Relaxed structures: C2 BaTi2O5(10-1) on Fd-3m Ge(110)

1 cell of BaTi2O5(10-1) on 3 of Ge(110), with [010] along [1-10]; the film is strained by +2.1% and −2.3% in the plane and −0.1% along its normal. The learned potential PET-MAD placed the film on the substrate, for up to three pairs of terminations. DFT then relaxed up to 6 Å on each side of the interface, with the rest of the substrate held and the rest of the film rigid, and the same atoms of each slab alone.

The strained slab of C2 BaTi2O5(10-1) alone (15 Ba, 75 O and 30 Ti atoms), relaxed in r2SCAN+rVV10:
120
Lattice="4.0008 0 0 0 16.974 0 0 0 38.4" pbc="T T F"
O 0.114 0.439 7.634
O 2.193 15.504 8.512
O 2.06 10.393 8.579
Ti 3.904 15.912 8.825
Ti 0.03 1.701 8.87
O 2.059 2.154 8.898
O 2.053 7.51 9.121
Ba 2.057 12.81 9.152
Ti 2.067 9.157 9.758
O 3.949 0.345 10.091
O 0.059 3.341 10.114
O 0.136 14.632 10.227
Ba 0.042 6.4 10.302
O 0.058 9.171 10.357
Ti 2.037 3.217 10.574
O 0.075 11.975 10.557
O 2.08 4.769 11.595
O 2.057 10.189 11.702
Ti 0.142 10.523 11.671
Ba 1.99 16.383 11.726
O 2.024 2.065 11.83
Ti 3.925 13.401 11.902
O 2.132 13.55 11.851
O 2.059 7.46 11.98
O 0.058 11.897 13.107
O 0.109 5.81 13.191
Ti 1.89 5.899 13.198
O 0.034 0.333 13.265
Ti 2.095 8.74 13.273
O 0.068 9.17 13.281
O 0.1 14.652 13.372
Ba 0.008 2.973 13.464
O 2.053 7.416 14.49
Ti 0.054 16.134 14.515
O 2.062 10.284 14.645
O 2.075 4.717 14.751
Ba 2.03 13.206 14.751
O 2.062 16.124 14.854
O 2.055 2.015 15.009
Ti 0.059 10.273 14.985
Ba 0.016 6.484 16.075
O 0.084 11.779 16.112
O 0.064 0.281 16.203
Ti 2.079 0.707 16.218
O 0.104 3.592 16.304
Ti 1.9 3.552 16.285
O 0.042 9.147 16.276
O 0.05 14.528 16.347
O 2.053 1.918 17.599
O 2.103 12.851 17.645
O 2.039 7.296 17.671
Ti 3.898 12.89 17.665
Ti 0.083 15.735 17.732
O 2.066 16.163 17.744
O 2.084 4.662 17.841
Ba 2.015 9.96 17.875
O 0.053 14.426 18.937
Ti 2.055 6.171 18.963
O 0.062 0.32 19.093
Ba 0.029 3.242 19.198
O 0.074 11.728 19.198
O 0.061 6.16 19.302
Ti 2.059 0.309 19.432
O 0.054 9.026 19.457
Ba 2.017 13.495 20.523
O 2.084 1.816 20.56
O 2.065 7.292 20.651
Ti 0.079 7.717 20.666
Ti 3.901 10.563 20.733
O 2.042 16.157 20.724
O 2.05 4.565 20.794
O 2.104 10.603 20.751
O 0.052 8.928 22.047
O 0.102 2.887 22.093
Ti 1.897 2.927 22.113
O 0.039 14.307 22.119
Ti 2.084 5.772 22.179
O 0.065 6.2 22.191
O 0.083 11.673 22.288
Ba 0.015 16.97 22.323
O 2.053 4.463 23.385
Ti 0.054 13.181 23.411
O 2.062 7.331 23.54
O 2.075 1.764 23.646
Ba 2.03 10.253 23.646
O 2.062 13.171 23.749
Ti 0.059 7.32 23.88
O 2.055 16.036 23.904
Ba 0.007 3.496 24.925
O 0.106 8.801 25.025
O 0.034 6.146 25.126
O 0.068 14.291 25.111
Ti 2.098 14.721 25.124
Ti 1.887 0.584 25.202
O 0.106 0.666 25.194
O 0.057 11.558 25.28
O 2.057 15.998 26.413
O 2.133 9.901 26.546
Ti 3.919 10.058 26.493
O 2.023 4.423 26.56
Ba 1.989 7.068 26.674
Ti 0.143 12.938 26.723
O 2.059 13.265 26.696
O 2.08 1.722 26.784
Ti 2.038 3.271 27.815
O 0.072 11.486 27.832
O 0.06 14.279 28.046
Ba 0.042 0.069 28.089
O 0.133 8.834 28.177
O 0.058 3.135 28.269
O 3.962 6.139 28.306
Ti 2.07 14.295 28.652
Ba 2.055 10.663 29.242
O 2.058 15.949 29.272
O 2.056 4.335 29.491
Ti 0.041 4.782 29.524
Ti 3.897 7.551 29.565
O 2.069 13.058 29.829
O 2.188 7.961 29.897
O 0.104 6.039 30.764

The interface (15 Ba, 66 Ge, 6 H, 75 O and 30 Ti atoms), relaxed in r2SCAN+rVV10:
192
Lattice="4.0008 0 0 0 16.974 0 0 0 60.48" pbc="T T F"
H 0.011 1.942 7.911
H 2.002 5.136 7.907
H 0.011 7.6 7.911
H 2.002 10.793 7.907
H 0.011 13.258 7.911
H 2.002 16.451 7.907
Ge 0.004 2.852 9.153
Ge 2.004 4.229 9.153
Ge 0.004 8.509 9.153
Ge 2.004 9.887 9.153
Ge 0.004 14.168 9.153
Ge 2.004 15.545 9.153
Ge 2.004 0.001 11.125
Ge 0.004 1.418 11.124
Ge 2.004 5.659 11.125
Ge 0.004 7.076 11.124
Ge 2.004 11.317 11.125
Ge 0.004 12.734 11.124
Ge 0.002 2.829 13.127
Ge 2.003 4.246 13.126
Ge 0.002 8.487 13.127
Ge 2.003 9.904 13.126
Ge 0.002 14.145 13.127
Ge 2.003 15.562 13.126
Ge 2 0 15.127
Ge 0 1.415 15.127
Ge 2 5.658 15.127
Ge 0 7.072 15.127
Ge 2 11.316 15.127
Ge 0 12.73 15.127
Ge 0 2.829 17.128
Ge 2 4.244 17.128
Ge 0 8.487 17.128
Ge 2 9.902 17.128
Ge 0 14.145 17.128
Ge 2 15.559 17.128
Ge 2 0 19.128
Ge 0 1.415 19.128
Ge 2 5.658 19.128
Ge 0 7.072 19.128
Ge 2 11.316 19.128
Ge 0 12.73 19.128
Ge 0 2.829 21.129
Ge 2 4.244 21.129
Ge 0 8.487 21.129
Ge 2 9.902 21.129
Ge 0 14.145 21.129
Ge 2 15.559 21.129
Ge 2 0 23.129
Ge 0 1.415 23.129
Ge 2 5.658 23.129
Ge 0 7.072 23.129
Ge 2 11.316 23.129
Ge 0 12.73 23.129
Ge 1.996 9.824 25.028
Ge 3.994 14.228 25.048
Ge 3.998 2.801 25.175
Ge 1.993 4.262 25.234
Ge 3.994 8.416 25.174
Ge 1.998 15.597 25.157
Ge 1.976 11.341 26.892
Ge 3.983 12.725 26.906
Ge 0.024 1.35 27.202
Ge 1.973 5.701 27.293
Ge 3.964 7.127 27.291
Ge 2.024 16.882 27.28
Ge 1.827 10.051 28.87
Ge 2.031 3.99 29.117
Ge 0.059 13.88 29.075
Ge 3.838 8.719 29.154
Ge 0.031 2.535 29.309
Ge 2.058 15.325 29.362
O 0.054 12.39 30.244
O 0.177 6.07 30.267
Ti 2.187 11.885 30.605
O 2.07 4.363 31.076
O 2.063 16.035 31.084
Ti 3.993 4.774 31.469
Ti 0.212 7.577 31.512
O 2.047 7.82 31.674
O 1.989 13.417 31.84
Ba 2.033 1.704 31.93
O 2.16 10.742 31.857
Ti 2.083 14.993 32.606
O 3.975 6.051 32.739
O 0.092 9.003 32.894
O 0.048 14.99 33.04
O 0.094 3.425 33.062
O 0.059 0.765 33.333
Ti 2.096 9.013 33.254
Ba 0.071 12.074 33.326
Ba 2.019 5.276 34.432
O 2.064 15.969 34.43
O 2.075 7.868 34.55
O 2.1 10.485 34.532
Ti 0.1 16.396 34.529
O 2.125 2.348 34.639
Ti 3.924 2.32 34.62
O 2.078 13.26 34.726
O 0.073 0.658 35.895
O 0.058 6.056 36.012
O 0.119 11.633 36.007
Ti 1.916 11.65 36.006
Ti 2.103 14.496 36.072
O 0.084 14.923 36.084
O 0.102 3.423 36.181
Ba 0.034 8.72 36.216
Ti 0.073 4.931 37.304
O 2.072 13.187 37.278
O 2.081 16.055 37.433
Ba 2.049 2.003 37.539
O 2.094 10.488 37.539
O 2.081 4.921 37.642
O 2.074 7.786 37.797
Ti 0.077 16.043 37.773
O 0.103 0.576 38.9
Ba 0.035 12.255 38.863
O 0.083 6.052 38.992
Ti 2.098 6.478 39.006
O 0.069 3.325 39.135
Ti 1.919 9.323 39.073
O 0.123 9.363 39.092
O 0.061 14.918 39.065
O 2.122 1.647 40.434
O 2.071 7.689 40.388
Ti 3.917 1.687 40.453
Ti 0.102 4.532 40.52
O 2.085 4.96 40.532
O 2.058 13.067 40.459
O 2.103 10.433 40.629
Ba 2.034 15.731 40.664
O 0.072 3.223 41.726
Ti 2.074 11.942 41.751
O 0.081 6.091 41.881
O 0.093 0.525 41.987
Ba 0.048 9.013 41.987
O 0.08 11.931 42.09
Ti 2.078 6.08 42.221
O 0.073 14.797 42.245
Ba 2.035 2.291 43.311
O 2.103 7.586 43.348
O 2.084 13.063 43.439
O 2.061 4.954 43.512
Ti 0.098 13.488 43.454
Ti 3.919 16.334 43.521
O 2.123 16.374 43.54
O 2.069 10.336 43.583
O 0.071 14.699 44.835
O 0.058 3.104 44.907
O 0.121 8.658 44.881
Ti 1.916 8.698 44.901
Ti 2.103 11.543 44.967
O 0.084 11.97 44.98
O 0.102 0.47 45.077
Ba 0.034 5.767 45.111
Ti 0.073 1.978 46.199
O 2.072 10.234 46.173
O 2.081 13.102 46.329
O 2.094 7.535 46.434
Ba 2.049 16.024 46.434
O 2.081 1.968 46.538
O 2.074 4.833 46.693
Ti 0.077 13.091 46.668
Ba 0.036 9.309 47.676
O 0.094 14.627 47.669
O 0.081 3.128 47.884
Ti 2.116 3.47 47.915
O 0.074 0.442 47.981
Ti 1.904 6.303 47.955
O 0.13 6.47 48.001
O 0.067 11.963 47.989
O 2.072 4.794 49.183
O 2.104 15.672 49.22
Ti 3.943 15.681 49.267
Ti 0.12 1.62 49.424
O 2.078 2.043 49.44
O 2.062 10.15 49.464
O 2.1 7.458 49.638
Ba 2.039 12.831 49.699
O 0.066 0.214 50.576
Ti 2.073 8.93 50.635
O 0.082 14.513 50.658
O 0.075 2.982 50.844
Ba 0.063 5.621 50.881
O 0.077 8.837 51.102
Ti 2.082 2.918 51.432
O 0.069 11.646 51.558
Ba 2.037 16.272 51.906
O 2.074 4.575 52.068
Ti 0.072 10.2 52.359
O 2.077 1.625 52.569
O 2.075 9.848 52.566

The strained slab of C2 BaTi2O5(10-1) alone (15 Ba, 75 O and 30 Ti atoms), relaxed in r2SCAN+rVV10:
120
Lattice="4.0008 0 0 0 16.974 0 0 0 35.84" pbc="T T F"
O 3.905 11.893 6.695
O 0.097 6.156 6.969
Ti 2.125 11.889 7.12
O 2.18 4.273 7.87
O 2.069 16.166 8.021
Ti 3.912 4.713 8.138
Ti 0.132 7.455 8.228
O 2.031 7.799 8.249
O 2.032 10.66 8.332
O 2.041 13.315 8.277
Ba 2.051 1.679 8.556
Ti 2.074 14.957 9.176
O 3.995 6.067 9.423
O 0.051 9 9.491
O 0.125 3.388 9.597
O 0.067 14.917 9.699
Ti 2.07 9.037 9.819
Ba 0.055 12.015 9.805
O 0.07 0.761 9.911
Ba 2.014 5.243 11.042
O 2.07 15.965 11.024
O 2.043 7.866 11.108
O 2.09 10.492 11.083
Ti 0.113 16.325 11.055
Ti 3.931 2.244 11.24
O 2.135 2.339 11.215
O 2.068 13.247 11.301
O 0.073 0.666 12.453
O 0.051 6.055 12.576
O 0.115 11.614 12.577
Ti 1.909 11.649 12.57
Ti 2.096 14.495 12.636
O 0.077 14.922 12.649
O 0.096 3.422 12.746
Ba 0.027 8.719 12.78
O 2.065 13.186 13.842
Ti 0.066 4.93 13.868
O 2.074 16.054 13.998
Ba 2.042 2.002 14.103
O 2.087 10.487 14.103
O 2.074 4.92 14.207
Ti 0.071 16.042 14.337
O 2.067 7.785 14.361
Ba 0.028 12.254 15.428
O 0.096 0.575 15.464
O 0.076 6.051 15.556
Ti 2.091 6.477 15.57
Ti 1.912 9.322 15.637
O 0.054 14.917 15.629
O 0.062 3.324 15.699
O 0.116 9.362 15.656
O 2.115 1.646 16.998
Ti 3.91 1.686 17.018
O 2.065 7.688 16.952
O 2.051 13.066 17.023
Ti 0.095 4.531 17.084
O 2.078 4.959 17.096
O 2.096 10.432 17.193
Ba 2.028 15.73 17.228
O 0.065 3.222 18.29
Ti 2.067 11.941 18.316
O 0.074 6.09 18.445
O 0.086 0.524 18.551
Ba 0.042 9.012 18.551
O 0.073 11.93 18.654
Ti 2.071 6.079 18.785
O 0.066 14.796 18.809
Ba 2.029 2.29 19.875
O 2.097 7.585 19.912
O 2.077 13.062 20.004
Ti 0.091 13.487 20.018
O 2.054 4.953 20.077
O 2.062 10.335 20.147
Ti 3.913 16.332 20.085
O 2.116 16.373 20.104
O 0.115 8.657 21.446
O 0.064 14.698 21.4
O 0.051 3.103 21.471
Ti 1.909 8.697 21.465
Ti 2.096 11.542 21.532
O 0.077 11.97 21.544
O 0.096 0.469 21.641
Ba 0.027 5.766 21.676
O 2.065 10.233 22.738
Ti 0.066 1.977 22.763
O 2.074 13.101 22.893
O 2.087 7.534 22.998
Ba 2.042 16.023 22.999
O 2.074 1.967 23.102
Ti 0.071 13.09 23.233
O 2.067 4.832 23.257
Ba 0.03 9.308 24.241
O 0.087 14.626 24.234
O 0.075 3.127 24.449
O 0.067 0.441 24.545
Ti 2.109 3.469 24.479
Ti 1.897 6.302 24.519
O 0.123 6.469 24.565
O 0.06 11.962 24.553
O 2.066 4.793 25.748
O 2.098 15.671 25.784
Ti 3.936 15.68 25.831
Ti 0.114 1.619 25.989
O 2.071 2.042 26.004
O 2.055 10.149 26.028
O 2.093 7.457 26.203
Ba 2.032 12.83 26.263
O 0.059 0.213 27.14
Ti 2.066 8.929 27.199
O 0.075 14.512 27.222
O 0.069 2.981 27.408
Ba 0.056 5.62 27.445
O 0.07 8.836 27.667
Ti 2.075 2.917 27.997
O 0.063 11.645 28.122
Ba 2.03 16.271 28.47
O 2.067 4.574 28.632
Ti 0.065 10.199 28.923
O 2.07 1.624 29.133
O 2.069 9.847 29.131

The interface (15 Ba, 66 Ge, 6 H, 75 O and 30 Ti atoms), relaxed in r2SCAN+rVV10:
192
Lattice="4.0008 0 0 0 16.974 0 0 0 60.48" pbc="T T F"
H 0.011 1.942 7.379
H 2.002 5.136 7.375
H 0.011 7.6 7.379
H 2.002 10.793 7.375
H 0.011 13.258 7.379
H 2.002 16.451 7.375
Ge 0.004 2.852 8.621
Ge 2.004 4.229 8.621
Ge 0.004 8.509 8.621
Ge 2.004 9.887 8.621
Ge 0.004 14.168 8.621
Ge 2.004 15.545 8.621
Ge 2.004 0.001 10.592
Ge 0.004 1.418 10.592
Ge 2.004 5.659 10.592
Ge 0.004 7.076 10.592
Ge 2.004 11.317 10.592
Ge 0.004 12.734 10.592
Ge 0.002 2.829 12.595
Ge 2.003 4.246 12.594
Ge 0.002 8.487 12.595
Ge 2.003 9.904 12.594
Ge 0.002 14.145 12.595
Ge 2.003 15.562 12.594
Ge 2 0 14.595
Ge 0 1.415 14.595
Ge 2 5.658 14.595
Ge 0 7.072 14.595
Ge 2 11.316 14.595
Ge 0 12.73 14.595
Ge 0 2.829 16.595
Ge 2 4.244 16.595
Ge 0 8.487 16.595
Ge 2 9.902 16.595
Ge 0 14.145 16.595
Ge 2 15.559 16.595
Ge 2 0 18.596
Ge 0 1.415 18.596
Ge 2 5.658 18.596
Ge 0 7.072 18.596
Ge 2 11.316 18.596
Ge 0 12.73 18.596
Ge 0 2.829 20.596
Ge 2 4.244 20.596
Ge 0 8.487 20.596
Ge 2 9.902 20.596
Ge 0 14.145 20.596
Ge 2 15.559 20.596
Ge 2 0 22.597
Ge 0 1.415 22.597
Ge 2 5.658 22.597
Ge 0 7.072 22.597
Ge 2 11.316 22.597
Ge 0 12.73 22.597
Ge 2.003 4.182 24.546
Ge 0.002 2.78 24.645
Ge 0.002 8.536 24.571
Ge 2.002 9.95 24.611
Ge 0.001 14.133 24.641
Ge 2.001 15.564 24.609
Ge 0.007 6.938 26.446
Ge 2.008 5.56 26.531
Ge 2.001 0.027 26.634
Ge 2.002 11.374 26.608
Ge 0.001 1.433 26.733
Ge 0.002 12.826 26.747
Ge 0.012 8.661 28.089
Ge 1.997 15.206 28.245
Ge 0.009 3.05 28.647
Ge 2.013 9.91 28.607
Ge 2.007 4.498 28.697
Ge 3.998 13.988 29.029
O 0.022 2.451 30.366
O 0.026 11.21 31.027
Ti 2.024 10.87 31.08
O 0.032 16.634 31.153
Ba 3.996 5.263 31.407
Ti 0.035 1.267 31.769
O 2.021 9.468 31.987
O 2.036 1.268 32.277
O 2.029 12.404 32.271
Ba 2.019 15.464 32.481
O 2.027 4.037 32.625
O 2.045 6.693 32.618
Ti 0.023 12.298 32.682
Ba 0.011 8.499 33.593
O 0.052 13.87 33.626
O 0.038 2.185 33.703
Ti 2.064 2.652 33.772
O 0.016 11.155 33.943
Ti 1.912 5.548 34.017
O 0.031 16.469 34.047
O 0.067 5.54 34.055
O 2.048 3.802 35.218
Ti 0.067 0.786 35.345
O 2.041 1.155 35.344
O 2.028 9.283 35.284
O 2.088 14.802 35.268
Ti 3.874 14.912 35.306
O 2.052 6.598 35.599
Ba 1.999 11.925 35.579
Ti 2.036 8.155 36.59
O 0.034 16.411 36.564
O 0.043 2.305 36.72
Ba 0.01 5.227 36.826
O 0.055 13.713 36.825
O 0.042 8.145 36.929
Ti 2.04 2.294 37.059
O 0.035 11.011 37.084
Ba 1.998 15.479 38.15
O 2.066 3.8 38.187
O 2.046 9.277 38.278
Ti 0.06 9.702 38.293
O 2.023 1.168 38.351
O 2.031 6.55 38.422
Ti 3.881 12.547 38.36
O 2.085 12.588 38.378
O 0.083 4.872 39.72
Ti 1.878 4.912 39.74
O 0.033 10.913 39.674
O 0.02 16.291 39.745
Ti 2.065 7.757 39.806
O 0.046 8.184 39.818
O 0.065 13.658 39.915
Ba 3.997 1.981 39.95
O 2.034 6.448 41.012
Ti 0.035 15.166 41.038
O 2.043 9.316 41.167
O 2.056 3.749 41.273
Ba 2.011 12.238 41.273
O 2.043 15.156 41.376
O 2.036 1.047 41.531
Ti 0.04 9.305 41.507
Ba 3.998 5.516 42.597
O 0.065 10.811 42.634
O 0.045 16.287 42.726
Ti 2.06 16.713 42.74
O 0.085 2.624 42.826
Ti 1.881 2.584 42.807
O 0.023 8.179 42.799
O 0.031 13.56 42.869
O 2.034 0.95 44.122
O 2.02 6.328 44.193
O 2.084 11.883 44.168
Ti 3.879 11.922 44.187
Ti 0.064 14.767 44.254
O 2.047 15.195 44.266
O 2.065 3.694 44.363
Ba 1.997 8.992 44.398
Ti 2.036 5.203 45.485
O 0.034 13.458 45.46
O 0.043 16.326 45.615
Ba 0.01 2.274 45.721
O 0.055 10.76 45.721
O 0.042 5.192 45.824
O 0.035 8.058 45.979
Ti 2.04 16.315 45.955
Ba 1.998 12.527 47.045
O 2.066 0.848 47.082
O 2.046 6.324 47.173
Ti 0.06 6.749 47.188
O 2.023 15.189 47.246
O 2.031 3.597 47.317
O 2.085 9.635 47.274
Ti 3.881 9.595 47.255
O 0.034 7.994 48.518
O 0.099 1.932 48.602
Ti 1.892 2.014 48.579
Ti 2.083 4.905 48.735
O 0.067 10.756 48.734
O 0.013 13.379 48.712
O 0.041 5.263 48.786
Ba 3.981 15.99 48.786
O 2.037 3.508 49.885
Ba 2.002 9.222 50.009
Ti 0.029 12.211 50.004
O 2.043 6.307 50.118
O 2.093 0.885 50.214
O 2.032 12.241 50.321
O 1.96 15.175 50.4
Ti 0.046 6.267 50.645
Ba 0.016 2.604 51.245
O 0.052 7.909 51.536
O 0.038 10.572 51.478
O 0.023 13.443 51.574
Ti 2.055 13.786 51.588
Ti 1.877 16.534 51.687
O 0.043 5.064 51.808
O 0.152 0.016 51.968
Ti 3.959 9.338 52.685
O 2.065 15.092 52.85
O 2.169 9.337 53.112

The strained slab of C2 BaTi2O5(10-1) alone (15 Ba, 75 O and 30 Ti atoms), relaxed in r2SCAN+rVV10:
120
Lattice="4.0008 0 0 0 16.974 0 0 0 35.84" pbc="T T F"
O 0.037 2.641 6.71
O 0.038 11.437 6.708
Ti 2.037 11.069 6.902
O 0.037 16.682 7.199
Ba 0.007 4.995 7.391
O 2.028 9.628 7.71
Ti 0.044 1.358 7.857
O 2.041 12.388 8.2
O 2.041 1.302 8.442
Ba 2.029 15.624 8.423
O 2.052 6.742 8.611
Ti 0.039 12.337 8.65
O 2.033 4.074 8.693
Ba 0.008 8.442 9.579
O 0.063 13.827 9.614
O 0.043 2.241 9.83
Ti 2.075 2.667 9.847
O 0.028 11.125 9.831
O 0.072 5.586 10.047
Ti 1.916 5.579 10.012
O 0.041 16.472 10.093
O 2.045 3.853 11.284
O 2.032 9.294 11.282
O 2.099 14.79 11.264
Ti 3.877 14.957 11.33
Ti 0.075 0.825 11.367
O 2.046 1.17 11.389
O 2.058 6.633 11.605
Ba 2.004 11.934 11.603
Ti 2.039 8.171 12.611
O 0.037 16.427 12.585
O 0.046 2.321 12.741
Ba 0.014 5.243 12.847
O 0.059 13.728 12.846
O 0.046 8.161 12.95
Ti 2.043 2.31 13.081
O 0.039 11.027 13.105
O 2.069 3.816 14.208
Ba 2.001 15.495 14.171
O 2.049 9.293 14.299
Ti 0.064 9.718 14.314
O 2.027 1.184 14.372
O 2.034 6.566 14.443
O 2.089 12.604 14.399
Ti 3.885 12.563 14.381
O 0.087 4.888 15.741
O 0.037 10.929 15.695
Ti 1.882 4.928 15.761
Ti 2.068 7.773 15.827
O 0.05 8.2 15.84
O 0.024 16.308 15.767
O 0.068 13.674 15.936
Ba 0 1.997 15.971
O 2.038 6.464 17.033
Ti 0.039 15.182 17.059
O 2.046 9.332 17.189
O 2.059 3.765 17.294
Ba 2.014 12.254 17.294
O 2.046 15.172 17.397
Ti 0.043 9.32 17.528
O 2.039 1.063 17.552
Ba 0.001 5.532 18.618
O 0.069 10.827 18.655
O 0.049 16.303 18.747
O 0.088 2.64 18.847
Ti 1.885 2.6 18.828
O 0.026 8.195 18.82
Ti 2.064 16.729 18.761
O 0.034 13.576 18.89
O 2.037 0.966 20.143
O 2.024 6.344 20.214
O 2.087 11.899 20.189
Ti 3.882 11.938 20.208
Ti 0.068 14.783 20.275
O 2.05 15.211 20.287
O 2.068 3.71 20.384
Ba 2 9.008 20.419
Ti 2.039 5.219 21.506
O 0.037 13.474 21.481
O 0.046 16.342 21.636
Ba 0.014 2.29 21.742
O 0.059 10.776 21.742
O 0.046 5.208 21.845
O 0.039 8.074 22
Ti 2.043 16.331 21.976
O 2.069 0.863 23.103
Ba 2.001 12.543 23.066
O 2.049 6.34 23.195
Ti 0.064 6.765 23.209
O 2.034 3.613 23.338
Ti 3.885 9.61 23.276
O 2.089 9.651 23.295
O 2.027 15.205 23.267
O 0.038 8.009 24.539
O 0.102 1.948 24.623
Ti 1.896 2.03 24.6
O 0.016 13.395 24.733
Ti 2.087 4.921 24.756
O 0.045 5.279 24.807
O 0.071 10.772 24.755
Ba 3.984 16.006 24.807
O 2.041 3.524 25.906
Ba 2.005 9.238 26.03
Ti 0.033 12.227 26.025
O 2.047 6.323 26.139
O 2.097 0.901 26.235
O 2.035 12.257 26.342
O 1.963 15.191 26.422
Ti 0.05 6.283 26.666
Ba 0.02 2.62 27.266
O 0.042 10.588 27.499
O 0.056 7.925 27.557
O 0.026 13.459 27.595
Ti 2.058 13.802 27.609
Ti 1.881 16.55 27.709
O 0.046 5.08 27.83
O 0.155 0.032 27.989
Ti 3.962 9.354 28.706
O 2.068 15.108 28.871
O 2.173 9.353 29.133
